Relaxed structures from a DFT study of these cases:
- an O vacancy with added F near the interface of amorphous Al2O3 on amorphous InGaZnO4
- an O vacancy near the interface of amorphous Al2O3 on amorphous InGaZnO4

They can include metastable forms and reference structures, such as a clean host or a free molecule. Learned potentials proposed many of the starting structures, and made any amorphous part.

A periodic cell (Al52FGa20In20O158Zn20, net moment 1 μB), relaxed in r2SCAN:
271
Lattice="11 0 0 0 11 0 0 0 25.6374" pbc="T T T"
O 7.574 9.468 0.207
O 0.29 9.905 0.227
Ga 8.292 3.744 0.314
In 2.569 3.912 0.478
Zn 6.945 0.242 0.659
Zn 3.562 0.509 0.681
O 5.709 7.162 0.664
In 9.412 9.079 1.032
Ga 5.685 5.27 1.063
In 3.57 7.484 1.072
O 1.384 7.706 1.13
O 5.832 3.198 1.152
O 8.98 5.29 1.168
In 10.952 6.13 1.182
O 3.831 5.353 1.299
O 3.084 2.179 1.647
O 9.07 2.631 1.594
Zn 10.97 2.881 1.629
O 3.353 9.779 1.581
O 0.414 0.964 1.723
Zn 1.478 9.633 1.833
O 0.938 4.437 2.19
O 5.791 0.264 2.299
O 8.794 10.593 2.432
Ga 5.706 2.083 2.548
O 9.647 7.54 2.526
O 6.393 5.481 2.849
Zn 8.461 5.826 3.011
Ga 10.366 0.294 3.058
O 4.25 7.649 3.074
Ga 2.811 2.002 3.446
Zn 8.748 2.84 3.468
O 0.403 9.727 3.486
In 4.302 9.848 3.476
O 1.045 6.707 3.684
O 7.075 2.059 3.81
O 4.551 2.667 3.889
Zn 4.96 4.632 3.936
Ga 1.409 4.879 3.947
Ga 10.741 7.983 3.951
O 2.895 0.318 4.107
In 7.358 10.874 4.083
In 5.993 7.215 4.245
O 6.12 9.244 4.234
Zn 2.848 7.134 4.285
O 10.08 1.473 4.432
O 1.643 3.001 4.434
O 9.397 4.409 4.37
O 3.217 5.204 4.552
O 7.933 6.789 4.907
Zn 1.616 10.175 5.031
O 2.985 8.832 5.138
Zn 10.844 3.233 5.382
Ga 5.797 2.369 5.481
O 6.072 4.232 5.537
O 8.736 10.092 5.488
O 6.142 0.59 5.718
O 10.63 8.12 5.747
O 0.892 4.934 5.895
In 8.134 4.909 5.973
O 5.088 6.849 6.145
F 7.984 2.497 6.248
In 2.788 4 6.339
In 9.83 0.581 6.419
In 8.633 8.205 6.515
O 4.143 2.314 6.594
Zn 0.259 6.534 6.734
O 0.853 10.727 6.723
In 3.853 8.264 6.963
Zn 2.827 0.861 7.098
O 10.319 2.546 7.113
O 9.369 6.288 7.339
O 4.108 10.354 7.34
O 1.644 2.453 7.366
Zn 5.592 5.416 7.417
O 1.721 7.681 7.618
In 6.376 10.822 7.6
O 7.064 8.814 7.775
O 7.37 4.505 7.878
Ga 0.817 9.305 7.917
O 3.952 4.502 8.013
O 8.475 0.481 8.066
In 8.061 2.581 8.459
Ga 4.412 2.722 8.545
O 6.071 1.851 8.591
O 10.122 9.07 8.652
In 0.311 3.03 8.975
Zn 8.562 5.543 9.022
O 4.185 8.317 9.075
O 3.364 1.153 9.177
Ga 3.891 10.208 9.24
O 5.884 6.149 9.294
O 1.952 9.754 9.373
O 9.416 3.785 9.597
Zn 2.254 7.605 9.593
In 6.32 8.165 9.649
O 10.974 1.124 9.737
O 5.739 10.371 9.764
In 9.36 10.903 9.922
O 1.793 3.918 10.047
Zn 1.688 0.474 10.207
O 8.328 7.075 10.23
Ga 9.999 7.912 10.161
O 4.596 3.426 10.372
Ga 4.708 5.294 10.388
O 0.495 6.918 10.385
Zn 6.117 1.234 10.518
O 8.062 1.466 10.556
O 3.207 6.423 10.795
Ga 2.965 2.986 11.222
O 9.761 9.383 11.312
In 1.293 5.356 11.613
In 9.168 2.806 11.701
O 2.227 1.409 11.764
O 3.393 9.39 11.838
O 5.459 5.948 12.044
Zn 7.548 6.272 11.971
Ga 4.244 7.535 11.984
O 5.906 8.509 11.963
O 10.94 3.719 12.142
O 5.245 1.23 12.218
O 8.14 4.521 12.388
Zn 5.013 10.342 12.42
O 2.901 4.236 12.541
O 10.149 1.131 12.82
Ga 0.972 1.297 13.093
Ga 9.809 8.934 13.104
O 8.315 7.742 13.211
Ga 2.294 9.132 13.332
O 0.563 8.263 13.412
Zn 4.383 4.918 13.465
O 3.273 7.367 13.511
Ga 5.95 2.04 13.678
O 0.646 5.581 13.67
O 7.806 2.191 13.775
Ga 6.709 8.442 13.766
Al 0.003 3.986 13.897
O 1.525 10.761 13.934
O 5.894 3.84 14.012
Al 7.768 4.068 14.055
O 6.269 10.2 14.065
O 1.02 2.625 14.339
O 9.499 9.923 14.598
Al 0.672 6.975 14.654
In 9.315 1.053 14.802
O 9.481 3.865 14.832
O 7.478 5.589 15.031
O 3.134 9.25 15.103
O 5.754 7.625 15.221
Al 3.67 7.526 15.33
O 5.329 1.456 15.365
O 4.152 5.713 15.355
O 10.226 7.23 15.606
Al 1.967 10.447 15.673
Al 6.195 10.937 15.67
O 3.086 3.419 15.846
Al 5.851 5.702 15.841
O 1.999 6.784 15.754
Al 8.663 6.484 16.047
Al 1.409 2.546 16.104
Al 2.491 5.068 16.119
Al 9.848 8.97 16.069
O 7.839 0.293 16.227
O 2.256 1.02 16.304
O 10.545 1.882 16.425
Al 4.61 2.764 16.412
O 0.71 4.277 16.364
O 8.206 8.239 16.362
O 0.483 9.667 16.379
Al 9.856 3.584 16.671
O 5.763 4.103 16.774
O 5.544 9.763 16.797
Al 6.531 8.23 16.935
O 8.086 2.791 17.214
O 8.926 5.137 17.194
O 3.981 7.685 17.294
O 6.653 6.404 17.37
Al 7.298 4.297 17.624
O 2.737 10.175 17.688
Al 7.916 1.144 17.776
O 4.312 1.932 17.926
O 2.604 5.232 17.885
Al 4.205 9.329 17.852
O 1.544 2.55 18.103
Al 0.991 9.584 18.093
Al 2.645 1.06 18.152
Al 2.764 6.898 18.347
O 10.292 3.488 18.522
Al 1.137 4.329 18.504
O 6.5 0.534 18.649
O 1.39 7.952 18.57
O 10.19 9.085 18.554
Al 10.899 1.794 18.705
O 6.762 8.511 18.716
O 9.338 0.806 18.759
O 0.104 5.755 18.839
O 0.872 0.194 18.858
Al 7.21 6.79 19.144
Al 9.463 5.04 19.215
O 7.471 4.73 19.33
O 8.944 6.829 19.346
Al 10.7 7.431 19.268
Al 5.13 1.512 19.471
O 4.564 9.349 19.635
Al 9.489 10.291 19.659
Al 6.395 9.972 19.794
O 3.354 0.885 19.888
O 3.471 6.764 19.962
O 1.841 4.27 20.304
O 5.96 6.39 20.349
O 0.438 1.897 20.49
O 6.001 2.798 20.452
O 8.003 10.178 20.519
Al 0.978 0.183 20.742
Al 6.16 4.621 20.777
Al 4.856 7.764 20.753
O 5.581 0.351 20.882
O 9.783 4.705 20.944
O 2.079 9.749 20.854
Al 3.766 10.47 20.949
Al 2.944 5.466 21.026
O 0.125 7.459 20.995
O 10.449 10.347 21.095
Al 1.306 3.026 21.448
O 6.212 8.775 21.467
O 4.375 4.566 21.608
Al 6.606 1.655 21.817
Al 0.076 5.771 21.81
Al 1.679 8.158 21.772
O 3.628 8.248 22.019
Al 7.601 9.612 22.143
O 1.847 6.272 22.158
O 8.275 2.335 22.251
O 7.195 4.849 22.297
Al 8.879 4.19 22.385
O 2.693 2.453 22.475
O 1.01 0.433 22.558
O 0.454 3.979 22.64
O 3.875 10.932 22.757
Al 4.144 3.369 22.896
Al 10.615 10.221 22.883
O 6.991 0.094 23.014
O 9.064 9.068 23.001
O 5.617 2.407 23.116
O 9.799 5.929 23.092
Al 2.479 0.859 23.305
O 0.765 8.827 23.276
O 5.03 6.413 23.61
Al 4.148 7.882 23.64
Al 6.589 5.745 23.708
Al 5.352 10.803 23.738
Al 9.285 7.45 23.762
Al 8.71 1.716 23.872
O 10.002 0.525 24.194
O 9.316 3.54 24.212
O 7.587 7.149 24.198
Al 0.101 3.942 24.329
O 5.358 9.101 24.256
O 4.055 3.463 24.666
O 2.828 8.018 24.765
O 2.163 0.546 24.97
Al 5.707 2.622 25.004
Al 1.047 8.372 25.012
O 6.711 4.601 25.101
O 5.193 0.798 25.211
O 7.5 1.943 25.171
O 0.99 5.149 25.228
O 10.263 7.647 25.235
Al 6.558 8.201 25.208
O 0.592 2.58 25.34
Al 0.454 0.74 25.492

A periodic cell (Al52FGa20In20O158Zn20, net moment 1 μB), relaxed in r2SCAN:
271
Lattice="11 0 0 0 11 0 0 0 25.6374" pbc="T T T"
O 7.547 9.471 0.22
O 0.276 9.907 0.219
Ga 8.293 3.773 0.291
In 2.545 3.94 0.471
Zn 6.944 0.261 0.673
Zn 3.531 0.571 0.703
O 5.707 7.167 0.692
In 9.397 9.083 1.025
Ga 5.646 5.262 1.071
O 8.929 5.346 1.111
In 3.553 7.501 1.058
O 1.375 7.711 1.126
O 5.783 3.215 1.155
In 10.928 6.142 1.208
O 3.795 5.383 1.278
O 9.088 2.652 1.543
Zn 10.99 2.885 1.622
O 3.314 9.825 1.578
O 0.4 0.957 1.719
O 3.034 2.233 1.674
Zn 1.44 9.619 1.843
O 0.901 4.458 2.221
O 5.796 0.32 2.342
O 8.765 10.625 2.399
O 9.648 7.572 2.532
Ga 5.773 2.154 2.587
O 6.298 5.466 2.873
Ga 10.35 0.275 3.048
Zn 8.419 5.847 2.964
O 4.203 7.695 3.065
Zn 8.866 2.85 3.437
Ga 2.773 2.083 3.471
O 0.374 9.717 3.518
In 4.221 9.894 3.471
O 1.014 6.729 3.7
O 7.154 2.126 3.808
O 4.559 2.704 3.917
Zn 4.907 4.698 4.028
Ga 1.247 4.893 4.02
Ga 10.701 7.975 4.019
In 7.313 10.935 4.046
O 2.872 0.397 4.119
O 9.387 4.522 4.182
In 5.965 7.311 4.153
Zn 2.817 7.136 4.305
O 10.123 1.456 4.431
O 5.998 9.367 4.383
O 1.591 3.035 4.491
O 3.14 5.21 4.627
O 7.858 6.809 4.786
Zn 1.587 10.261 5.026
O 2.923 8.884 5.097
O 8.706 10.047 5.367
Ga 5.577 2.391 5.551
Zn 10.956 3.091 5.749
O 6.109 4.202 5.66
O 10.532 8.043 5.83
O 6.456 0.847 5.869
In 8.183 4.773 5.851
O 0.739 4.99 5.939
O 5.029 6.91 6.049
In 9.682 0.578 6.347
In 2.645 4.068 6.435
In 8.47 8.176 6.386
O 3.989 2.332 6.608
O 9.232 2.784 6.683
O 0.789 10.822 6.715
In 3.856 8.373 6.911
Zn 0.134 6.532 6.969
Zn 2.564 1.001 7.195
O 8.909 6.204 7.194
O 1.247 2.634 7.306
Zn 5.481 5.533 7.331
O 4.092 10.458 7.311
O 1.8 7.789 7.612
In 6.314 10.823 7.631
O 6.997 8.828 7.738
F 7.248 4.307 7.947
Ga 0.833 9.359 7.897
O 3.947 4.524 8.014
O 8.481 0.38 8.063
In 8.117 2.435 8.515
Ga 4.406 2.747 8.549
O 6.075 1.878 8.58
O 10.177 9.118 8.67
O 10.66 6.224 8.886
Zn 8.663 5.562 9.036
O 4.219 8.367 9.038
O 3.302 1.253 9.135
In 0.294 3.249 9.089
O 5.951 6.126 9.179
Ga 3.867 10.266 9.211
O 1.966 9.881 9.344
O 9.328 3.761 9.594
Zn 2.337 7.652 9.582
In 6.348 8.158 9.64
O 10.903 1.254 9.65
O 5.694 10.423 9.774
In 9.429 10.841 9.928
Zn 1.617 0.598 10.149
O 1.882 3.983 10.09
Ga 10.105 7.799 10.054
O 8.322 7.109 10.236
Ga 4.803 5.299 10.348
O 4.652 3.432 10.371
Zn 6.12 1.253 10.533
O 8.08 1.402 10.558
O 3.322 6.421 10.746
O 0.735 7.192 10.733
Ga 3.027 3 11.25
O 9.807 9.313 11.277
O 2.228 1.432 11.737
In 9.169 2.765 11.724
In 1.41 5.409 11.672
O 3.405 9.367 11.844
O 5.934 8.529 11.937
O 5.544 5.954 12.001
Zn 7.625 6.279 11.965
Ga 4.289 7.54 11.968
O 10.947 3.751 12.081
O 5.231 1.246 12.225
O 8.164 4.505 12.379
Zn 5.013 10.346 12.406
O 2.965 4.236 12.58
O 10.187 1.129 12.803
Ga 1.012 1.282 13.1
Ga 9.839 8.903 13.061
O 8.335 7.728 13.221
Ga 2.3 9.097 13.325
Zn 4.458 4.962 13.448
O 3.315 7.319 13.491
O 0.58 8.252 13.478
Ga 5.965 2.04 13.68
O 7.828 2.176 13.748
O 0.675 5.561 13.695
Al 0.004 3.973 13.846
Ga 6.732 8.444 13.755
O 1.554 10.748 13.927
O 5.928 3.84 14.014
Al 7.792 4.069 14.05
O 6.272 10.199 14.052
O 1.036 2.634 14.319
O 9.509 9.91 14.55
Al 0.673 6.948 14.692
In 9.33 1.032 14.789
O 9.502 3.852 14.812
O 7.497 5.582 15.031
O 3.135 9.217 15.09
O 5.768 7.622 15.207
Al 3.695 7.505 15.32
O 5.349 1.455 15.365
O 4.18 5.697 15.359
O 10.226 7.207 15.635
Al 1.977 10.424 15.674
Al 6.204 10.929 15.661
O 3.097 3.402 15.846
Al 5.875 5.689 15.845
O 2.025 6.765 15.758
Al 9.85 8.963 16.022
Al 1.416 2.534 16.093
Al 2.515 5.05 16.118
Al 8.652 6.482 16.079
O 7.852 0.27 16.215
O 2.259 1.006 16.293
O 8.21 8.253 16.348
O 10.556 1.869 16.394
Al 4.621 2.755 16.416
O 0.725 4.262 16.391
O 0.473 9.662 16.375
Al 9.874 3.569 16.659
O 5.777 4.093 16.782
O 5.543 9.762 16.789
Al 6.536 8.236 16.926
O 8.098 2.761 17.197
O 8.931 5.109 17.193
O 4.001 7.673 17.291
O 6.687 6.411 17.353
Al 7.315 4.257 17.629
O 2.733 10.156 17.668
Al 7.928 1.118 17.769
Al 4.207 9.32 17.847
O 4.315 1.914 17.921
O 2.625 5.218 17.885
Al 2.645 1.044 18.147
O 1.547 2.53 18.103
Al 0.982 9.571 18.092
Al 2.774 6.887 18.337
O 10.292 3.467 18.518
Al 1.145 4.316 18.484
O 6.507 0.523 18.646
O 1.396 7.937 18.554
O 10.202 9.075 18.58
Al 10.908 1.781 18.719
O 6.769 8.508 18.709
O 9.348 0.787 18.755
O 0.109 5.739 18.834
O 0.882 0.183 18.861
Al 7.215 6.784 19.136
Al 9.471 5.022 19.211
O 7.471 4.712 19.327
O 8.948 6.812 19.33
Al 10.707 7.416 19.262
Al 5.13 1.497 19.468
O 4.566 9.341 19.63
Al 9.488 10.278 19.669
Al 6.396 9.963 19.793
O 3.358 0.866 19.881
O 3.47 6.76 19.958
O 1.841 4.263 20.298
O 5.959 6.382 20.332
O 0.439 1.887 20.498
O 5.989 2.79 20.451
O 8 10.175 20.527
Al 0.977 0.172 20.748
Al 4.855 7.756 20.746
Al 6.152 4.614 20.77
O 5.58 0.339 20.88
O 9.781 4.693 20.943
O 2.076 9.74 20.855
Al 2.938 5.462 21.02
O 0.124 7.447 20.989
Al 3.766 10.457 20.954
O 10.446 10.345 21.103
Al 1.304 3.027 21.447
O 6.211 8.763 21.464
O 4.372 4.567 21.61
Al 6.591 1.648 21.821
Al 0.073 5.765 21.812
Al 1.672 8.152 21.77
O 3.63 8.25 22.012
Al 7.589 9.61 22.15
O 8.257 2.331 22.25
O 1.848 6.271 22.158
O 7.182 4.85 22.292
Al 8.863 4.187 22.378
O 2.689 2.446 22.467
O 1.007 0.422 22.565
O 0.464 3.988 22.641
O 3.872 10.93 22.763
Al 4.132 3.368 22.895
Al 10.606 10.218 22.888
O 6.976 0.091 23.024
O 9.052 9.066 23.008
O 5.602 2.401 23.119
O 9.79 5.929 23.087
Al 2.475 0.858 23.309
O 0.752 8.818 23.272
O 5.017 6.419 23.624
Al 4.139 7.89 23.635
Al 6.574 5.743 23.706
Al 9.273 7.445 23.766
Al 5.34 10.808 23.76
Al 8.692 1.716 23.873
O 9.988 0.528 24.191
O 9.305 3.543 24.195
O 7.573 7.146 24.2
Al 0.087 3.95 24.326
O 5.348 9.1 24.264
O 4.033 3.465 24.665
O 2.816 8.031 24.758
O 2.155 0.558 24.974
Al 5.693 2.633 25.007
Al 1.031 8.372 25.009
O 6.681 4.59 25.092
O 5.178 0.805 25.234
O 7.482 1.951 25.172
O 0.957 5.159 25.241
O 10.251 7.65 25.235
Al 6.545 8.196 25.214
O 0.586 2.585 25.33
Al 0.441 0.743 25.487

A periodic cell (Al52FGa20In20O158Zn20, charge +1), relaxed in r2SCAN:
271
Lattice="11 0 0 0 11 0 0 0 25.6374" pbc="T T T"
O 7.565 9.463 0.219
O 0.281 9.903 0.226
Ga 8.3 3.746 0.281
In 2.576 3.922 0.466
Zn 6.929 0.236 0.65
Zn 3.55 0.515 0.666
O 5.714 7.16 0.67
In 9.408 9.076 1.028
Ga 5.685 5.271 1.071
O 8.976 5.292 1.143
In 3.575 7.488 1.062
O 1.385 7.701 1.125
O 5.82 3.202 1.161
In 10.947 6.128 1.159
O 3.829 5.359 1.316
O 3.072 2.183 1.639
O 9.084 2.63 1.559
Zn 10.982 2.882 1.604
O 3.347 9.785 1.575
O 0.42 0.964 1.72
Zn 1.472 9.628 1.818
O 0.935 4.441 2.189
O 5.793 0.255 2.318
O 8.793 10.581 2.45
Ga 5.722 2.08 2.549
O 9.648 7.534 2.53
O 6.395 5.498 2.868
Ga 10.364 0.296 3.045
Zn 8.456 5.842 2.978
O 4.288 7.677 3.069
Ga 2.791 1.995 3.428
Zn 8.715 2.877 3.401
O 0.4 9.725 3.479
In 4.309 9.864 3.454
O 1.073 6.723 3.687
O 7.09 2.055 3.804
O 4.539 2.66 3.883
Ga 1.433 4.894 3.924
Ga 10.75 7.978 3.949
Zn 4.98 4.649 3.962
O 2.908 0.325 4.119
In 7.379 10.903 4.11
In 6.017 7.273 4.248
O 9.359 4.443 4.318
Zn 2.882 7.132 4.272
O 10.086 1.475 4.428
O 1.65 3.001 4.444
O 6.08 9.321 4.38
O 3.226 5.2 4.568
O 7.936 6.824 4.922
Zn 1.624 10.145 4.992
O 2.999 8.823 5.138
Zn 10.771 3.267 5.251
Ga 5.615 2.357 5.496
O 8.765 10.101 5.509
O 6.087 4.158 5.559
O 6.366 0.756 5.844
O 10.652 8.126 5.753
O 0.848 4.926 5.859
In 8.121 4.934 5.963
O 5.115 6.827 6.14
In 2.698 3.97 6.336
In 9.884 0.591 6.411
F 8.669 2.696 6.398
In 8.654 8.217 6.528
O 3.998 2.254 6.584
Zn 0.256 6.524 6.726
O 0.922 10.714 6.72
In 3.885 8.254 6.945
Zn 2.751 0.778 7.093
O 10.968 2.449 7.078
O 9.357 6.278 7.33
O 4.169 10.341 7.321
Zn 5.554 5.395 7.427
O 1.418 2.441 7.452
O 1.738 7.649 7.606
In 6.391 10.804 7.633
O 7.115 8.829 7.83
O 7.322 4.498 7.863
Ga 0.832 9.268 7.896
O 3.911 4.452 7.973
O 8.537 0.553 8.055
In 7.971 2.594 8.508
O 6.019 1.84 8.593
Ga 4.353 2.699 8.554
O 10.136 9.067 8.637
Zn 8.502 5.563 9
O 3.32 1.138 9.133
O 4.202 8.303 9.061
Ga 3.901 10.193 9.215
In 0.275 3.077 9.334
O 5.882 6.135 9.303
O 1.97 9.734 9.347
O 9.358 3.786 9.56
Zn 2.279 7.581 9.571
In 6.323 8.155 9.677
O 10.985 1.095 9.755
O 5.73 10.375 9.775
In 9.353 10.896 9.915
O 1.895 3.966 10.082
Zn 1.705 0.428 10.219
O 8.338 7.073 10.232
Ga 10.014 7.905 10.155
O 4.611 3.418 10.38
Ga 4.74 5.286 10.435
O 0.512 6.908 10.367
Zn 6.076 1.224 10.538
O 8.029 1.451 10.554
O 3.231 6.426 10.803
Ga 3.015 2.985 11.295
O 9.77 9.382 11.3
In 1.35 5.403 11.642
O 2.203 1.422 11.751
In 9.078 2.746 11.801
O 3.38 9.391 11.845
O 10.915 3.687 12.045
Zn 7.571 6.286 11.992
Ga 4.251 7.549 11.994
O 5.903 8.522 11.96
O 5.477 5.958 12.07
O 5.191 1.247 12.229
O 8.126 4.522 12.394
Zn 4.982 10.349 12.451
O 2.92 4.249 12.588
O 10.138 1.112 12.831
Ga 0.965 1.277 13.1
Ga 9.807 8.94 13.102
O 8.308 7.759 13.203
Ga 2.279 9.115 13.337
O 0.552 8.246 13.402
Zn 4.397 4.951 13.506
O 3.266 7.347 13.505
O 0.582 5.574 13.625
Ga 5.931 2.041 13.685
O 7.797 2.182 13.738
Al 10.971 3.964 13.824
Ga 6.706 8.452 13.776
O 1.518 10.749 13.934
O 5.894 3.837 14.02
Al 7.75 4.083 14.067
O 6.253 10.213 14.063
O 1.016 2.641 14.303
Al 0.64 6.952 14.645
O 9.498 9.919 14.598
In 9.303 1.042 14.821
O 9.473 3.848 14.799
O 7.469 5.603 15.029
O 3.129 9.242 15.091
O 5.749 7.636 15.219
Al 3.658 7.522 15.334
O 5.323 1.464 15.369
O 4.155 5.721 15.374
O 10.209 7.224 15.609
O 1.982 6.766 15.72
Al 1.97 10.442 15.681
Al 6.178 10.941 15.676
O 3.081 3.423 15.833
Al 5.851 5.718 15.863
Al 1.401 2.55 16.082
Al 2.478 5.065 16.121
Al 8.642 6.494 16.067
Al 9.847 8.968 16.076
O 7.825 0.288 16.224
O 2.252 1.027 16.286
O 10.545 1.883 16.395
Al 4.603 2.776 16.416
O 0.702 4.275 16.358
O 8.199 8.255 16.357
O 0.482 9.663 16.373
Al 9.864 3.586 16.655
O 5.763 4.111 16.779
O 5.529 9.766 16.798
Al 6.53 8.248 16.94
O 8.085 2.777 17.192
O 8.919 5.124 17.181
O 3.961 7.686 17.288
O 6.663 6.424 17.366
Al 7.302 4.274 17.628
O 2.728 10.178 17.666
Al 7.909 1.139 17.776
O 4.303 1.938 17.923
O 2.597 5.233 17.882
Al 4.192 9.327 17.855
Al 2.638 1.064 18.143
O 1.534 2.548 18.094
Al 0.984 9.582 18.089
Al 2.759 6.894 18.355
O 10.283 3.482 18.512
Al 1.134 4.324 18.505
O 10.182 9.082 18.54
O 6.49 0.536 18.645
O 1.386 7.952 18.566
O 9.337 0.8 18.748
Al 10.896 1.793 18.711
O 6.762 8.518 18.718
O 0.1 5.75 18.833
O 0.869 0.192 18.852
Al 7.209 6.795 19.144
Al 9.46 5.035 19.212
O 7.47 4.725 19.325
O 8.942 6.826 19.331
Al 10.697 7.426 19.262
Al 5.12 1.512 19.469
O 4.558 9.347 19.632
Al 9.483 10.286 19.652
Al 6.388 9.976 19.796
O 3.349 0.879 19.879
O 3.47 6.761 19.963
O 1.843 4.266 20.299
O 5.959 6.39 20.345
O 5.991 2.8 20.447
O 0.435 1.894 20.488
O 7.998 10.185 20.517
Al 0.973 0.178 20.736
Al 6.155 4.621 20.774
Al 4.854 7.763 20.752
O 2.074 9.746 20.849
O 5.575 0.351 20.881
O 9.778 4.703 20.94
Al 3.76 10.467 20.947
Al 2.941 5.464 21.028
O 0.12 7.455 20.989
O 10.446 10.339 21.085
Al 1.307 3.023 21.443
O 6.208 8.778 21.466
O 4.374 4.568 21.612
Al 6.599 1.657 21.809
Al 0.072 5.768 21.807
Al 1.675 8.155 21.766
O 3.625 8.249 22.015
Al 7.598 9.613 22.14
O 8.267 2.333 22.241
O 1.843 6.272 22.156
O 7.189 4.847 22.294
Al 8.872 4.184 22.377
O 2.69 2.448 22.472
O 1.002 0.429 22.552
O 0.457 3.98 22.63
O 3.872 10.93 22.756
Al 4.141 3.364 22.892
Al 10.609 10.215 22.873
O 6.995 0.098 23.017
O 9.06 9.064 22.998
O 5.612 2.399 23.115
O 9.799 5.924 23.092
Al 2.473 0.853 23.298
O 0.76 8.824 23.271
O 5.029 6.422 23.619
Al 4.146 7.891 23.635
Al 6.584 5.743 23.705
Al 5.351 10.809 23.735
Al 9.282 7.445 23.757
Al 8.692 1.698 23.858
O 9.993 0.518 24.188
O 9.313 3.533 24.198
O 7.586 7.144 24.198
Al 0.099 3.936 24.315
O 5.358 9.106 24.257
O 4.055 3.467 24.664
O 2.828 8.026 24.764
O 2.154 0.536 24.962
Al 5.707 2.629 25.002
Al 1.045 8.373 25.003
O 6.701 4.594 25.099
O 5.191 0.799 25.217
O 7.493 1.944 25.168
O 0.99 5.14 25.221
O 10.261 7.645 25.233
Al 6.556 8.196 25.202
O 0.591 2.574 25.327
Al 0.444 0.736 25.478
